Relaxed structures from a DFT study of Pt(MeCp)Me3 adsorbed on bare MgO(100)

They can include metastable forms and reference structures, such as a clean host or a free molecule. Learned potentials proposed many of the starting structures, and made any amorphous part.

A slab (C9H16Mg48O48Pt), relaxed in r2SCAN+rVV10 with the first 32 atoms held:
122
Lattice="11.8655 0 0 0 11.8655 0 0 0 25" pbc="T T F"
O 1.464 1.476 5
O 4.431 1.476 5
O 7.397 1.476 5
O 10.364 1.476 5
Mg 2.948 2.96 5.04
Mg 5.915 2.96 5.04
Mg 8.881 2.96 5.04
Mg 11.847 2.96 5.04
O 1.464 4.442 5
O 4.431 4.442 5
O 7.397 4.442 5
O 10.364 4.442 5
Mg 2.948 5.926 5.04
Mg 5.915 5.926 5.04
Mg 8.881 5.926 5.04
Mg 11.847 5.926 5.04
O 1.464 7.408 5
O 4.431 7.408 5
O 7.397 7.408 5
O 10.364 7.408 5
Mg 2.948 8.892 5.04
Mg 5.915 8.892 5.04
Mg 8.881 8.892 5.04
Mg 11.847 8.892 5.04
O 1.464 10.375 5
O 4.431 10.375 5
O 7.397 10.375 5
O 10.364 10.375 5
Mg 2.948 11.859 5.04
Mg 5.915 11.859 5.04
Mg 8.881 11.859 5.04
Mg 11.847 11.859 5.04
Mg 1.463 1.474 7.119
Mg 4.431 1.474 7.119
Mg 7.398 1.476 7.12
Mg 10.364 1.476 7.12
O 2.949 2.958 7.119
O 5.915 2.959 7.122
O 8.88 2.96 7.122
O 11.847 2.958 7.121
Mg 1.463 4.445 7.122
Mg 4.43 4.443 7.119
Mg 7.399 4.442 7.119
Mg 10.367 4.445 7.123
O 2.951 5.923 7.121
O 5.915 5.925 7.121
O 8.88 5.925 7.121
O 11.845 5.923 7.122
Mg 1.464 7.409 7.121
Mg 4.428 7.41 7.122
Mg 7.399 7.41 7.119
Mg 10.366 7.407 7.121
O 2.95 8.893 7.122
O 5.915 8.892 7.12
O 8.88 8.893 7.12
O 11.844 8.895 7.116
Mg 1.466 10.374 7.12
Mg 4.429 10.373 7.121
Mg 7.398 10.376 7.119
Mg 10.364 10.376 7.118
O 2.948 11.859 7.121
O 5.914 11.858 7.121
O 8.88 11.859 7.12
O 11.846 11.86 7.12
O 1.464 1.475 9.243
O 4.43 1.477 9.242
O 7.398 1.476 9.242
O 10.364 1.476 9.242
Mg 2.944 2.952 9.188
Mg 5.918 2.955 9.199
Mg 8.883 2.96 9.202
Mg 11.846 2.96 9.2
O 1.47 4.436 9.241
O 4.433 4.439 9.246
O 7.397 4.443 9.246
O 10.364 4.442 9.243
Mg 2.939 5.933 9.207
Mg 5.922 5.925 9.191
Mg 8.885 5.927 9.202
Mg 11.848 5.932 9.223
O 1.463 7.411 9.212
O 4.437 7.405 9.245
O 7.398 7.41 9.242
O 10.361 7.413 9.239
Mg 2.94 8.893 9.22
Mg 5.916 8.896 9.195
Mg 8.882 8.893 9.2
Mg 11.847 8.893 9.191
O 1.461 10.378 9.238
O 4.432 10.375 9.242
O 7.398 10.376 9.242
O 10.363 10.376 9.24
Mg 2.947 11.855 9.203
Mg 5.913 11.857 9.202
Mg 8.881 11.858 9.2
Mg 11.846 11.857 9.2
H 4.019 4.539 11.466
H 0.799 5.369 11.526
H 3.444 8.111 11.529
H 5.415 7.04 11.584
H 0.281 7.069 11.768
H 1.746 8.607 11.806
C 0.625 6.16 12.264
C 2.664 8.263 12.284
H 6.64 6.039 12.375
C 3.894 4.825 12.504
C 5.743 6.642 12.549
H 11.729 5.83 12.973
H 3 9.018 12.997
C 4.672 5.817 13.175
H 6.023 7.485 13.182
H 2.292 3.458 13.271
Pt 2.411 6.461 13.253
C 3.011 4.239 13.468
H 0.593 8.253 13.987
C 4.255 5.856 14.535
C 1.249 7.581 14.539
C 3.232 4.867 14.716
H 0.641 6.908 15.145
H 1.902 8.169 15.184
H 4.665 6.498 15.3
H 2.717 4.647 15.639

A slab (C9H16Mg48O48Pt), relaxed in r2SCAN+rVV10 with the first 32 atoms held:
122
Lattice="11.8655 0 0 0 11.8655 0 0 0 25" pbc="T T F"
O 1.464 1.476 5
O 4.431 1.476 5
O 7.397 1.476 5
O 10.364 1.476 5
Mg 2.948 2.96 5.04
Mg 5.915 2.96 5.04
Mg 8.881 2.96 5.04
Mg 11.847 2.96 5.04
O 1.464 4.442 5
O 4.431 4.442 5
O 7.397 4.442 5
O 10.364 4.442 5
Mg 2.948 5.926 5.04
Mg 5.915 5.926 5.04
Mg 8.881 5.926 5.04
Mg 11.847 5.926 5.04
O 1.464 7.408 5
O 4.431 7.408 5
O 7.397 7.408 5
O 10.364 7.408 5
Mg 2.948 8.892 5.04
Mg 5.915 8.892 5.04
Mg 8.881 8.892 5.04
Mg 11.847 8.892 5.04
O 1.464 10.375 5
O 4.431 10.375 5
O 7.397 10.375 5
O 10.364 10.375 5
Mg 2.948 11.859 5.04
Mg 5.915 11.859 5.04
Mg 8.881 11.859 5.04
Mg 11.847 11.859 5.04
Mg 1.464 1.479 7.125
Mg 4.429 1.478 7.122
Mg 7.398 1.476 7.12
Mg 10.366 1.478 7.123
O 2.95 2.958 7.123
O 5.916 2.96 7.12
O 8.88 2.96 7.12
O 11.845 2.958 7.124
Mg 1.464 4.436 7.122
Mg 4.43 4.439 7.12
Mg 7.398 4.441 7.12
Mg 10.365 4.439 7.121
O 2.949 5.929 7.117
O 5.915 5.927 7.12
O 8.88 5.927 7.12
O 11.846 5.929 7.118
Mg 1.464 7.409 7.117
Mg 4.431 7.409 7.118
Mg 7.398 7.409 7.119
Mg 10.363 7.409 7.119
O 2.948 8.891 7.122
O 5.914 8.891 7.122
O 8.881 8.891 7.121
O 11.847 8.891 7.122
Mg 1.464 10.377 7.12
Mg 4.431 10.377 7.119
Mg 7.398 10.377 7.12
Mg 10.364 10.377 7.12
O 2.948 11.856 7.12
O 5.915 11.857 7.12
O 8.88 11.858 7.12
O 11.847 11.856 7.12
O 1.466 1.468 9.238
O 4.435 1.474 9.237
O 7.398 1.476 9.242
O 10.361 1.474 9.239
Mg 2.947 2.958 9.228
Mg 5.914 2.957 9.201
Mg 8.882 2.958 9.201
Mg 11.849 2.959 9.23
O 1.465 4.448 9.22
O 4.436 4.45 9.235
O 7.397 4.443 9.243
O 10.359 4.449 9.235
Mg 2.944 5.916 9.184
Mg 5.917 5.923 9.195
Mg 8.88 5.925 9.198
Mg 11.846 5.92 9.189
O 4.428 7.408 9.249
O 7.397 7.409 9.244
O 10.366 7.409 9.247
Mg 2.948 8.896 9.198
Mg 5.915 8.894 9.2
Mg 8.881 8.894 9.201
Mg 11.845 8.896 9.2
O 1.465 10.373 9.242
O 4.431 10.373 9.242
O 7.397 10.375 9.242
O 10.363 10.374 9.242
Mg 2.949 11.859 9.2
Mg 5.914 11.86 9.201
Mg 8.881 11.86 9.201
Mg 11.846 11.86 9.2
O 1.465 7.409 9.252
H 3.468 3.837 11.491
H 11.482 3.945 11.477
H 0.499 2.382 11.613
H 1.458 6.851 11.59
H 2.543 2.302 11.656
H 4.118 6.665 11.692
C 0.085 3.233 12.163
C 2.977 3.152 12.191
C 1.538 6.486 12.608
H 11.184 2.856 12.843
C 4.135 6.433 12.759
H 3.73 2.766 12.882
H 4.753 5.545 12.91
Pt 1.552 4.218 13.225
C 2.759 6.248 13.306
H 11.274 6.334 13.287
H 4.631 7.267 13.263
C 0.459 6.24 13.516
H 1.494 1.634 13.827
C 1.488 2.545 14.426
C 2.432 5.84 14.631
C 1.005 5.852 14.763
H 0.576 2.572 15.024
H 2.358 2.547 15.083
H 3.142 5.605 15.41
H 0.447 5.605 15.653

A slab (C9H16Mg48O48Pt), relaxed in r2SCAN+rVV10 with the first 32 atoms held:
122
Lattice="11.8655 0 0 0 11.8655 0 0 0 25" pbc="T T F"
O 1.464 1.476 5
O 4.431 1.476 5
O 7.397 1.476 5
O 10.364 1.476 5
Mg 2.948 2.96 5.04
Mg 5.915 2.96 5.04
Mg 8.881 2.96 5.04
Mg 11.847 2.96 5.04
O 1.464 4.442 5
O 4.431 4.442 5
O 7.397 4.442 5
O 10.364 4.442 5
Mg 2.948 5.926 5.04
Mg 5.915 5.926 5.04
Mg 8.881 5.926 5.04
Mg 11.847 5.926 5.04
O 1.464 7.408 5
O 4.431 7.408 5
O 7.397 7.408 5
O 10.364 7.408 5
Mg 2.948 8.892 5.04
Mg 5.915 8.892 5.04
Mg 8.881 8.892 5.04
Mg 11.847 8.892 5.04
O 1.464 10.375 5
O 4.431 10.375 5
O 7.397 10.375 5
O 10.364 10.375 5
Mg 2.948 11.859 5.04
Mg 5.915 11.859 5.04
Mg 8.881 11.859 5.04
Mg 11.847 11.859 5.04
Mg 1.464 1.476 7.12
Mg 4.431 1.476 7.118
Mg 7.399 1.478 7.121
Mg 10.362 1.479 7.122
O 2.947 2.959 7.12
O 5.912 2.957 7.116
O 8.883 2.958 7.122
O 11.848 2.96 7.121
Mg 1.466 4.441 7.119
Mg 4.433 4.444 7.121
Mg 7.397 4.443 7.122
Mg 10.361 4.441 7.122
O 2.947 5.926 7.121
O 5.913 5.928 7.122
O 8.883 5.929 7.122
O 11.848 5.926 7.119
Mg 1.466 7.409 7.119
Mg 4.433 7.406 7.122
Mg 7.396 7.406 7.122
Mg 10.363 7.408 7.12
O 2.948 8.892 7.121
O 5.915 8.893 7.12
O 8.882 8.893 7.12
O 11.847 8.892 7.122
Mg 1.465 10.376 7.12
Mg 4.431 10.376 7.119
Mg 7.397 10.377 7.119
Mg 10.364 10.377 7.119
O 2.947 11.858 7.12
O 5.914 11.858 7.12
O 8.881 11.858 7.121
O 11.847 11.858 7.122
O 1.464 1.476 9.242
O 4.43 1.475 9.24
O 7.393 1.474 9.239
O 10.364 1.476 9.243
Mg 2.949 2.959 9.2
Mg 5.914 2.959 9.192
Mg 8.873 2.96 9.223
Mg 11.846 2.958 9.2
O 1.465 4.442 9.243
O 4.428 4.439 9.239
O 7.395 4.441 9.212
O 10.37 4.447 9.242
Mg 2.951 5.925 9.203
Mg 5.913 5.918 9.221
Mg 8.873 5.917 9.208
Mg 11.854 5.921 9.188
O 1.464 7.408 9.242
O 4.431 7.41 9.242
O 7.402 7.416 9.244
O 10.367 7.41 9.246
Mg 2.949 8.891 9.201
Mg 5.91 8.894 9.194
Mg 8.881 8.899 9.191
Mg 11.851 8.895 9.199
O 1.465 10.375 9.242
O 4.43 10.375 9.241
O 7.396 10.376 9.241
O 10.363 10.375 9.246
Mg 2.948 11.859 9.2
Mg 5.913 11.86 9.2
Mg 8.879 11.863 9.201
Mg 11.847 11.86 9.202
H 9.405 3.782 11.549
H 6.703 6.464 11.517
H 10.284 6.984 11.469
H 7.778 8.414 11.582
H 7.697 3.293 11.782
H 6.179 4.776 11.807
C 8.607 3.626 12.283
C 6.535 5.693 12.278
H 8.837 9.624 12.317
C 9.991 6.872 12.507
C 8.209 8.754 12.529
H 8.921 2.864 12.999
H 5.78 6.046 12.984
C 9.01 7.673 13.167
H 7.39 9.08 13.171
H 11.327 5.252 13.295
Pt 8.327 5.421 13.259
C 10.557 5.986 13.481
H 6.504 3.636 13.998
C 7.185 4.285 14.548
C 8.957 7.267 14.53
C 9.926 6.228 14.724
H 7.846 3.671 15.161
H 6.604 4.951 15.188
H 8.319 7.696 15.288
H 10.133 5.718 15.652

A slab (C9H16Mg48O48Pt), relaxed in r2SCAN+rVV10 with the first 32 atoms held:
122
Lattice="11.8655 0 0 0 11.8655 0 0 0 25" pbc="T T F"
O 1.464 1.476 5
O 4.431 1.476 5
O 7.397 1.476 5
O 10.364 1.476 5
Mg 2.948 2.96 5.04
Mg 5.915 2.96 5.04
Mg 8.881 2.96 5.04
Mg 11.847 2.96 5.04
O 1.464 4.442 5
O 4.431 4.442 5
O 7.397 4.442 5
O 10.364 4.442 5
Mg 2.948 5.926 5.04
Mg 5.915 5.926 5.04
Mg 8.881 5.926 5.04
Mg 11.847 5.926 5.04
O 1.464 7.408 5
O 4.431 7.408 5
O 7.397 7.408 5
O 10.364 7.408 5
Mg 2.948 8.892 5.04
Mg 5.915 8.892 5.04
Mg 8.881 8.892 5.04
Mg 11.847 8.892 5.04
O 1.464 10.375 5
O 4.431 10.375 5
O 7.397 10.375 5
O 10.364 10.375 5
Mg 2.948 11.859 5.04
Mg 5.915 11.859 5.04
Mg 8.881 11.859 5.04
Mg 11.847 11.859 5.04
Mg 1.462 1.476 7.124
Mg 4.429 1.476 7.118
Mg 7.398 1.476 7.118
Mg 10.369 1.476 7.124
O 2.95 2.96 7.119
O 5.914 2.959 7.12
O 8.878 2.96 7.119
O 11.847 2.961 7.125
Mg 1.462 4.44 7.123
Mg 4.429 4.443 7.118
Mg 7.397 4.444 7.119
Mg 10.367 4.441 7.121
O 2.948 5.926 7.12
O 5.914 5.926 7.12
O 8.88 5.926 7.12
O 11.846 5.926 7.121
Mg 1.464 7.408 7.12
Mg 4.43 7.409 7.12
Mg 7.397 7.409 7.119
Mg 10.365 7.409 7.12
O 2.949 8.89 7.119
O 5.915 8.893 7.122
O 8.879 8.892 7.121
O 11.846 8.89 7.12
Mg 1.463 10.377 7.122
Mg 4.43 10.374 7.119
Mg 7.398 10.375 7.119
Mg 10.367 10.376 7.121
O 2.951 11.858 7.119
O 5.915 11.858 7.121
O 8.878 11.858 7.119
O 11.847 11.857 7.125
O 1.475 1.477 9.235
O 4.434 1.476 9.242
O 7.396 1.475 9.246
O 10.357 1.475 9.232
Mg 2.948 2.96 9.198
Mg 5.909 2.962 9.193
Mg 8.885 2.962 9.191
Mg 11.848 2.958 9.228
O 1.466 4.445 9.24
O 4.431 4.443 9.241
O 7.395 4.442 9.241
O 10.358 4.446 9.24
Mg 2.946 5.925 9.201
Mg 5.913 5.926 9.199
Mg 8.88 5.927 9.197
Mg 11.848 5.924 9.203
O 1.465 7.408 9.242
O 4.431 7.409 9.242
O 7.397 7.409 9.243
O 10.363 7.409 9.243
Mg 2.947 8.892 9.199
Mg 5.913 8.892 9.201
Mg 8.882 8.891 9.198
Mg 11.85 8.892 9.2
O 1.469 10.37 9.232
O 4.433 10.375 9.241
O 10.358 10.37 9.239
Mg 2.948 11.856 9.197
Mg 5.912 11.858 9.198
Mg 8.886 11.86 9.19
Mg 11.85 11.858 9.23
O 7.399 10.378 9.25
H 0.816 0.421 11.527
H 7.782 2.367 11.485
H 10.874 3.082 11.535
H 11.202 11.258 11.516
H 0.693 2.475 11.659
C 0.076 11.768 12.142
C 11.669 2.772 12.221
H 8.774 3.67 12.188
H 8.378 11.811 12.268
C 8.078 2.858 12.416
H 0.598 11.017 12.738
H 7.184 3.317 12.847
H 0.066 3.617 12.861
C 8.737 0.464 13.146
Pt 10.939 1.223 13.364
C 8.665 1.862 13.356
H 1.704 1.482 13.617
C 0.886 1.374 14.329
C 9.326 11.72 14.306
H 9.49 10.665 14.458
C 9.23 2.135 14.648
H 1.046 0.473 14.922
H 0.866 2.246 14.984
H 9.297 3.106 15.113
C 9.608 0.891 15.231
H 10.068 0.762 16.199
